Relaxed point defects in InK3As2 (Ibam)

Each is one defect in a periodic cell, named by the atoms that it adds and removes. Nearby atoms may have rearranged, and its site needn't be the most stable one. Unless it was free, the lattice is the bulk crystal's, which may come from another functional.

K in place of one As atom (As15In8K25, charge +1, atomic moments summing to 0.4 μB), relaxed in r2SCAN+rVV10:
48
Lattice="0 -7.7431 6.9156 0 -7.7431 -6.9156 14.7603 0 0" pbc="T T T"
In 0.019 -7.82 -5.454
K 7.297 -7.724 -5.196
As 13.41 -6.246 -3.692
As 1.418 -9.248 -3.597
K 11.999 -9.244 -3.567
As 8.767 -10.121 -3.472
As 5.902 -5.358 -3.46
K 10.106 -5.404 -3.517
K 4.714 -9.896 -3.327
K 2.644 -6.137 -3.332
K 14.568 -3.837 -1.865
In 14.725 -7.714 -1.819
In 7.347 -11.573 -1.671
K 7.503 -7.695 -1.747
In 7.328 -3.848 -1.704
K 0.159 -11.59 -1.637
K 4.863 -5.691 -0.08
K 11.993 -13.955 -0.014
As 8.85 -13.052 0.042
K 10.073 -9.972 0.019
As 13.356 -9.168 0.01
K 2.708 -9.145 0.02
As 1.353 -6.107 -0.033
K 12.003 -6.107 -0.049
As 5.734 -2.382 -0.006
As 13.046 -1.646 -0.038
As 6.009 -9.93 0.057
As 8.735 -5.343 0.084
K 9.895 -2.278 0.067
K 4.613 -12.746 0.277
K 2.354 -2.649 0.259
K 0.226 -11.54 1.69
In 7.435 -11.539 1.775
In 14.731 -7.672 1.793
In 7.225 -3.877 1.796
K 14.307 -3.877 1.798
K 7.395 -7.685 1.878
K 2.462 -5.695 3.078
K 4.686 -10.104 3.301
As 8.866 -10.099 3.543
K 10.078 -5.39 3.482
K 12.051 -9.286 3.564
As 1.531 -9.073 3.58
As 5.741 -5.361 3.622
As 13.359 -6.255 3.662
K 7.473 -7.71 5.258
In 0.012 -7.772 5.426
K 3.714 -7.689 5.623

K in place of one As atom (As15In8K25, charge -1, atomic moments summing to 0.5 μB), relaxed in r2SCAN+rVV10:
48
Lattice="0 -7.7431 6.9156 0 -7.7431 -6.9156 14.7603 0 0" pbc="T T T"
In 0.15 -7.408 -5.156
K 7.541 -7.817 -5.127
K 12.148 -9.335 -3.646
As 5.942 -5.408 -3.457
K 4.589 -10.133 -3.42
As 8.903 -10.133 -3.436
K 9.949 -5.53 -3.412
As 1.428 -9.338 -3.331
As 13.036 -6.255 -3.28
K 2.765 -6.302 -3.139
K 14.37 -11.631 -1.887
In 7.4 -11.607 -1.758
K 7.291 -7.809 -1.702
In 14.669 -7.758 -1.743
K 14.731 -3.869 -1.709
In 7.372 -3.843 -1.733
K 12.028 -13.984 -0.023
K 5.456 -13.745 -0.032
As 8.846 -13.119 -0.003
K 2.352 -12.778 0.017
As 5.78 -10.274 -0.015
K 10.079 -10.018 -0.002
As 13.24 -9.288 -0.009
K 2.613 -9.22 -0.004
As 1.456 -6.234 -0.009
K 11.985 -6.232 -0.011
K 4.709 -5.365 -0.009
As 8.76 -5.405 -0.006
K 10.251 -2.467 0.009
As 5.895 -2.279 -0.012
K 2.481 -1.493 -0.004
As 13.447 -1.372 -0.001
In 7.384 -11.61 1.739
K 7.289 -7.811 1.688
In 14.67 -7.76 1.732
K 14.741 -3.864 1.698
In 7.361 -3.842 1.716
K 14.309 -11.622 1.889
K 2.776 -6.328 3.135
As 1.418 -9.363 3.305
As 13.045 -6.232 3.258
K 4.592 -10.121 3.431
As 8.905 -10.14 3.408
K 9.953 -5.519 3.377
As 5.948 -5.412 3.449
K 12.137 -9.307 3.646
K 7.568 -7.821 5.111
In 0.168 -7.423 5.142

In in place of one K atom (As16In9K23, charge +2), relaxed in r2SCAN+rVV10:
48
Lattice="0 -7.7431 6.9156 0 -7.7431 -6.9156 14.7603 0 0" pbc="T T T"
K 7.272 -7.763 -5.123
In 14.637 -7.831 -5.122
K 2.786 -6.037 -3.766
As 1.545 -9.116 -3.568
As 13.312 -6.151 -3.586
K 4.717 -9.925 -3.486
K 10.049 -5.533 -3.49
As 8.8 -10.149 -3.315
K 11.988 -9.292 -3.258
As 5.968 -5.521 -3.242
K 0.069 -11.464 -1.881
In 0.043 -7.623 -1.814
K 0.121 -3.803 -1.835
In 7.485 -11.768 -1.619
In 7.407 -3.961 -1.599
K 7.317 -7.902 -1.495
In 4.233 -12.682 -0.943
As 1.89 -13.63 -0.232
As 13.428 -1.329 -0.164
K 12.137 -13.785 -0.102
As 13.302 -9.161 -0.109
As 1.456 -6.187 -0.084
K 4.611 -5.452 -0.13
As 5.623 -10.582 0.03
K 2.565 -9.322 -0.033
K 12.078 -6.094 0.004
K 2.806 -1.34 -0.025
As 8.937 -13.186 0.106
As 5.892 -2.472 0.123
K 10.133 -2.274 0.062
K 10.109 -10.073 0.235
As 8.766 -5.484 0.26
K 0.042 -11.514 1.617
In 14.743 -7.688 1.64
K 0.039 -3.773 1.609
In 7.304 -11.877 1.838
In 7.39 -3.815 1.821
K 7.019 -7.88 1.862
K 2.608 -6.072 3.064
As 1.542 -9.164 3.343
As 13.362 -6.145 3.414
As 8.73 -10.175 3.484
K 12.078 -9.25 3.478
K 10.118 -5.528 3.472
K 4.676 -10.184 3.592
As 5.703 -5.477 3.767
In 0.191 -7.598 5.039
K 7.315 -7.815 5.37

In in place of one K atom (As16In9K23, charge +1, atomic moments summing to 0.5 μB), relaxed in r2SCAN+rVV10:
48
Lattice="0 -7.7431 6.9156 0 -7.7431 -6.9156 14.7603 0 0" pbc="T T T"
In 0.023 -7.685 -5.254
K 7.215 -7.735 -5.176
K 2.793 -6.044 -3.765
As 1.533 -9.122 -3.574
As 13.322 -6.157 -3.582
K 10.044 -5.514 -3.492
As 8.814 -10.132 -3.368
K 4.708 -9.988 -3.433
K 12.074 -9.28 -3.397
As 5.972 -5.469 -3.275
K 0.043 -11.482 -1.87
In 0.05 -7.636 -1.834
K 0.096 -3.799 -1.804
In 7.475 -11.715 -1.645
K 7.339 -7.866 -1.569
In 7.418 -3.942 -1.61
In 4.501 -13.01 -0.6
As 1.636 -13.746 -0.157
K 12.11 -13.801 -0.08
As 13.31 -9.162 -0.116
As 1.464 -6.194 -0.065
K 4.635 -5.48 -0.111
As 13.347 -1.367 -0.101
As 5.666 -10.486 0.026
K 2.566 -9.353 -0.028
K 12.095 -6.082 -0.029
K 2.83 -1.343 -0.046
As 8.927 -13.147 0.089
As 5.895 -2.48 0.092
K 10.058 -2.273 0.1
K 10.118 -10.036 0.171
As 8.793 -5.475 0.203
K 14.751 -11.506 1.647
In 14.745 -7.691 1.649
K 0.035 -3.767 1.624
In 7.318 -11.801 1.814
K 7.085 -7.85 1.829
In 7.343 -3.879 1.826
K 2.607 -6.062 3.232
As 1.519 -9.169 3.371
As 13.328 -6.164 3.402
As 8.76 -10.146 3.485
K 12.067 -9.276 3.504
K 10.074 -5.523 3.46
K 4.69 -10.142 3.558
As 5.764 -5.426 3.693
In 0.087 -7.655 5.077
K 7.302 -7.782 5.339

One interstitial K atom (As32In16K49, charge +1), relaxed in r2SCAN+rVV10:
97
Lattice="0 -15.4863 0 0 -7.7431 13.8313 -14.7603 -7.7431 0" pbc="T T T"
As -13.206 -21.782 0.031
As -8.895 -17.844 0.033
K -4.717 -17.697 0.036
K -12.08 -9.399 0.008
As -1.41 -9.293 0.022
K -2.676 -6.206 0.049
As -5.896 -5.328 0.011
K -12.074 -17.048 0.062
K -4.703 -9.974 0.078
In -14.739 -23.232 1.727
K -14.671 -19.353 1.731
In -7.397 -19.352 1.736
In -14.742 -15.478 1.74
K -7.361 -15.484 1.727
In -7.374 -11.61 1.728
K -7.364 -7.75 1.73
K -0.029 -3.863 1.732
K -12.085 -21.639 3.435
As -8.89 -20.876 3.432
K -2.681 -17.021 3.411
As -1.436 -13.942 3.429
K -4.714 -13.266 3.373
K -4.729 -5.521 3.431
As -5.903 -17.892 3.465
K -10.025 -17.72 3.469
As -13.225 -16.925 3.454
K -12.082 -13.824 3.452
As -8.814 -13.127 3.474
As -5.876 -10.145 3.475
K -10.032 -10.019 3.501
K -2.638 -9.408 3.487
As -13.286 -9.25 3.489
As -1.5 -6.269 3.453
In -14.759 -23.206 5.177
In -7.427 -19.415 5.161
K -14.588 -19.297 5.152
In -14.755 -15.48 5.183
K -7.335 -15.502 5.209
In -7.326 -11.653 5.21
K -7.415 -7.783 5.167
K -0.076 -3.853 5.189
K -4.677 -18.015 6.626
K -2.432 -13.395 6.576
K -12.074 -24.795 6.923
As -13.334 -21.709 6.949
K -10.077 -20.973 6.918
As -5.952 -20.934 6.897
As -8.882 -17.895 6.887
K -12.095 -17.087 6.934
As -1.588 -16.89 6.882
As -13.299 -13.977 6.91
K -10.078 -13.198 6.882
As -8.832 -10.164 6.919
K -4.764 -9.937 6.944
As -1.463 -9.275 6.915
K -2.686 -6.188 6.907
As -5.822 -13.146 6.997
K -7.466 -23.229 8.649
In -7.362 -19.342 8.614
K 0 -19.313 8.572
K -7.608 -15.488 8.648
In -0.079 -15.474 8.646
In -0.003 -7.726 8.649
K -3.991 -15.493 8.664
In -7.362 -11.625 8.685
K -0.044 -11.622 8.72
As -13.303 -24.7 10.333
As -5.819 -17.824 10.303
K -12.073 -13.895 10.333
K -10.062 -25.479 10.383
K -12.079 -21.619 10.359
As -1.436 -21.643 10.392
K -4.759 -21.029 10.352
As -8.831 -20.81 10.374
K -10.079 -17.77 10.402
As -13.302 -16.977 10.381
As -1.587 -14.076 10.419
As -8.869 -13.079 10.411
As -5.952 -10.03 10.403
K -2.692 -9.236 10.407
K -2.399 -17.617 10.721
K -4.665 -12.939 10.663
K -14.491 -27.136 12.136
In -14.746 -23.234 12.116
K -7.412 -23.187 12.134
In -7.327 -19.323 12.082
In -14.737 -15.46 12.118
K -7.321 -15.466 12.09
In -7.42 -11.556 12.138
K -0.072 -11.619 12.104
As -13.29 -21.705 13.819
K -2.609 -21.526 13.817
K -10.038 -20.944 13.805
As -5.867 -20.823 13.82
As -8.819 -17.846 13.81
K -10.016 -13.26 13.828
As -1.488 -9.198 13.83

One K vacancy (As32In16K47, charge -1), relaxed in r2SCAN+rVV10:
95
Lattice="0 -15.4863 0 0 -7.7431 13.8313 -14.7603 -7.7431 0" pbc="T T T"
K -4.707 -17.665 0.004
K -12.109 -17.122 0.003
As -13.306 -14 0.001
K -2.65 -13.851 0.006
K -10.051 -13.308 0.007
As -8.916 -10.224 0.016
As -5.845 -5.263 0.024
As -1.452 -1.486 0
K -4.863 -9.877 0.143
K -9.895 -5.608 0.149
In -14.726 -23.229 1.729
In -7.381 -19.313 1.73
K -7.379 -15.486 1.728
In -7.381 -11.653 1.729
K -14.759 -11.614 1.736
K 0.001 -11.614 1.726
In -0.031 -7.747 1.729
K -9.89 -9.874 3.311
K -4.868 -5.611 3.309
As -8.909 -20.754 3.437
K -12.103 -13.853 3.448
K -4.711 -13.311 3.449
As -5.85 -10.217 3.437
K -12.09 -21.591 3.463
As -5.88 -17.838 3.473
K -10.047 -17.659 3.455
K -2.654 -17.119 3.454
As -13.301 -16.971 3.461
As -1.456 -14.001 3.456
As -8.879 -13.134 3.473
K -2.668 -9.38 3.469
As -13.238 -9.239 3.463
As -1.52 -6.246 3.459
K -7.38 -7.742 4.856
In -14.743 -23.236 5.187
In -7.407 -19.335 5.168
K -7.378 -15.485 5.219
In -7.349 -11.642 5.168
K 0 -11.616 5.192
In -0.016 -7.731 5.186
K 0 -3.872 5.182
K -12.053 -24.84 6.886
As -13.272 -21.738 6.925
K -9.992 -21.005 6.893
As -5.937 -20.867 6.879
As -8.868 -17.848 6.936
K -4.719 -17.771 6.884
K -12.093 -17.103 6.92
As -1.479 -16.986 6.91
As -13.28 -13.987 6.911
K -2.664 -13.87 6.923
K -10.039 -13.201 6.888
As -5.889 -13.124 6.943
As -8.819 -10.104 6.872
K -4.767 -9.967 6.888
As -1.485 -9.234 6.924
K -2.703 -6.131 6.891
K -14.758 -27.1 8.646
K -7.38 -23.23 8.582
K -14.758 -19.357 8.647
In -7.374 -19.356 8.646
In -14.758 -15.475 8.645
In 0.001 -15.501 8.644
In -7.386 -11.611 8.645
K -7.381 -15.487 8.707
K -10.037 -25.512 10.414
As -13.278 -24.727 10.38
As -1.481 -21.731 10.375
K -12.089 -21.621 10.367
As -8.865 -20.872 10.35
K -4.72 -20.946 10.401
As -5.943 -17.844 10.415
K -9.99 -17.71 10.404
K -2.71 -17.097 10.398
As -13.269 -16.973 10.368
As -1.489 -13.999 10.363
K -12.047 -13.875 10.392
K -4.769 -13.263 10.397
As -8.815 -13.127 10.414
As -5.892 -10.1 10.35
K -2.669 -9.352 10.372
K -7.378 -23.228 12.075
In -7.407 -19.385 12.12
K 0 -19.358 12.104
In -14.742 -15.472 12.102
In -0.018 -15.496 12.103
In -7.348 -11.592 12.12
K 0 -11.615 12.095
K -7.38 -15.485 12.439
As -13.242 -29.47 13.828
As -8.882 -25.585 13.813
As -5.876 -20.872 13.819
K -12.098 -17.122 13.821
As -1.517 -16.989 13.827
K -2.661 -13.85 13.826

K in place of one In atom (As32In15K49, charge -2), relaxed in r2SCAN+rVV10:
96
Lattice="0 -15.4863 0 0 -7.7431 13.8313 -14.7603 -7.7431 0" pbc="T T T"
As -13.26 -14.019 0.003
K -2.69 -14.018 0.011
K -10.064 -13.249 0.012
K -4.696 -9.979 0.006
As -1.499 -9.207 0.001
As -5.926 -5.396 0.001
K -14.755 -23.23 1.725
K -14.758 -19.413 1.724
In -7.38 -19.356 1.725
K -7.33 -15.485 1.727
K -14.755 -11.555 1.727
In -7.38 -11.611 1.73
K -7.434 -7.747 1.727
In 0.001 -7.744 1.724
K -12.065 -21.763 3.449
K -10.055 -17.715 3.449
As -1.503 -6.279 3.445
K -4.705 -5.514 3.443
As -8.87 -20.837 3.46
As -5.888 -17.879 3.461
K -2.689 -16.955 3.456
As -13.258 -16.949 3.451
K -12.174 -13.726 3.483
K -4.749 -13.197 3.514
As -8.832 -13.14 3.455
As -5.926 -10.089 3.458
K -10.014 -10.033 3.521
K -2.585 -9.502 3.49
As -1.651 -13.789 3.772
As -13.11 -9.441 3.78
In -14.759 -23.224 5.167
In -7.379 -19.36 5.184
K -14.638 -19.345 5.247
K -7.363 -15.495 5.191
In -7.379 -11.616 5.2
K -7.393 -7.732 5.191
In 0 -7.738 5.186
K -0.12 -3.891 5.251
K -10.059 -20.965 6.912
As -5.901 -20.855 6.916
As -8.858 -17.86 6.912
K -4.699 -17.75 6.906
K -12.101 -17.095 6.934
As -13.276 -13.995 6.91
K -10.065 -13.204 6.898
As -5.915 -13.115 6.927
As -8.843 -10.112 6.925
K -4.692 -10.026 6.891
As -1.478 -9.234 6.905
K -2.659 -6.136 6.943
K -12.085 -24.861 6.959
As -13.231 -21.738 6.97
As -1.526 -16.974 6.965
K -2.674 -13.85 6.96
K -14.721 -27.099 8.644
K -7.381 -23.231 8.642
In -7.379 -19.355 8.643
K -7.378 -15.487 8.641
In 0.001 -15.486 8.628
In -7.379 -11.613 8.644
K -0.038 -11.615 8.644
In -14.758 -15.488 8.653
As -1.531 -21.743 10.312
K -12.093 -21.627 10.34
As -13.229 -16.973 10.319
K -12.081 -13.857 10.326
K -2.679 -9.374 10.327
K -10.066 -25.518 10.394
As -13.276 -24.716 10.378
K -4.705 -20.969 10.373
As -8.853 -20.857 10.371
As -5.903 -17.858 10.372
K -10.053 -17.746 10.376
K -2.666 -17.081 10.354
As -1.482 -13.996 10.374
K -4.692 -13.198 10.385
As -8.837 -13.121 10.36
As -5.919 -10.109 10.362
K -14.633 -19.376 12.031
K -0.127 -19.341 12.028
K -7.362 -23.218 12.1
In -7.379 -19.358 12.101
K -7.392 -15.498 12.099
In 0.001 -15.481 12.098
In -7.378 -11.616 12.086
In 0 -7.737 12.117
As -13.113 -29.267 13.508
As -1.643 -9.443 13.503
As -8.834 -25.577 13.827
K -4.745 -25.521 13.773
K -12.172 -24.988 13.793
As -5.887 -20.833 13.827
As -8.874 -17.881 13.822
K -12.068 -16.952 13.827
K -2.587 -13.725 13.799
K -10.013 -13.194 13.775

One In vacancy (As32In15K48, charge -3), relaxed in r2SCAN+rVV10:
95
Lattice="0 -15.4863 0 0 -7.7431 13.8313 -14.7603 -7.7431 0" pbc="T T T"
As -13.257 -14.028 0.011
K -10.075 -13.254 0.022
As -5.841 -13.079 0.025
As -8.921 -10.15 0.023
K -4.685 -9.975 0.016
As -1.504 -9.201 0.007
K -2.39 -14.092 0.362
K -12.375 -9.142 0.359
In -7.38 -19.356 1.72
K -7.299 -15.488 1.729
K -0.002 -11.688 1.727
In -7.38 -11.613 1.739
K -14.757 -11.539 1.731
K -7.463 -7.744 1.73
In 0 -7.746 1.728
K -12.373 -21.835 3.088
K -2.38 -16.886 3.089
As -8.92 -20.822 3.432
As -5.839 -17.894 3.435
K -10.07 -17.714 3.443
As -1.507 -6.289 3.445
K -4.69 -5.517 3.437
As -13.254 -16.943 3.451
K -12.175 -13.717 3.498
As -8.824 -13.153 3.469
K -4.706 -13.181 3.534
As -5.935 -10.076 3.472
K -10.053 -10.049 3.54
K -2.585 -9.514 3.507
As -1.595 -13.777 3.721
As -13.163 -9.458 3.73
In -14.759 -23.227 5.083
In -7.379 -19.361 5.15
K -14.6 -19.348 5.244
K -7.316 -15.504 5.181
In -7.379 -11.617 5.205
K -7.441 -7.723 5.182
In 0 -7.74 5.192
K -0.158 -3.891 5.247
K -10.105 -20.948 6.799
K -4.653 -17.77 6.793
K -12.128 -24.867 6.91
As -5.917 -20.859 6.902
As -8.843 -17.857 6.896
As -13.286 -13.989 6.911
K -2.631 -13.849 6.909
K -10.075 -13.213 6.911
As -5.904 -13.111 6.935
As -8.854 -10.117 6.932
K -4.684 -10.017 6.906
As -1.471 -9.243 6.905
As -13.247 -21.748 6.966
K -12.093 -17.077 6.978
As -1.511 -16.969 6.96
K -2.668 -6.155 6.988
K -14.725 -27.099 8.646
K -7.383 -23.225 8.644
In -7.38 -19.355 8.645
K -7.379 -15.494 8.643
In 0.001 -15.49 8.618
In -7.38 -11.614 8.646
K -0.034 -11.615 8.647
In 0.001 -7.747 8.67
As -1.516 -21.751 10.323
K -12.088 -21.639 10.305
K -2.671 -17.076 10.316
As -13.244 -16.964 10.33
K -10.075 -25.509 10.383
As -13.283 -24.725 10.384
As -8.84 -20.859 10.389
As -5.917 -17.856 10.39
As -1.474 -13.992 10.38
K -12.129 -13.847 10.38
K -4.683 -13.208 10.377
As -8.851 -13.117 10.357
As -5.908 -10.115 10.358
K -2.632 -9.382 10.38
K -4.662 -20.957 10.487
K -10.098 -17.758 10.495
K -14.598 -19.372 12.043
K -0.162 -19.347 12.041
K -7.32 -23.209 12.109
In -7.38 -19.358 12.137
K -7.437 -15.507 12.109
In 0.001 -15.484 12.099
In -7.379 -11.617 12.085
In -0.002 -7.74 12.207
As -13.167 -29.258 13.563
As -1.594 -9.46 13.557
As -8.826 -25.564 13.818
K -4.703 -25.545 13.753
K -12.177 -25.002 13.783
K -2.582 -13.715 13.791
K -10.058 -13.173 13.758
As -5.934 -13.153 13.823
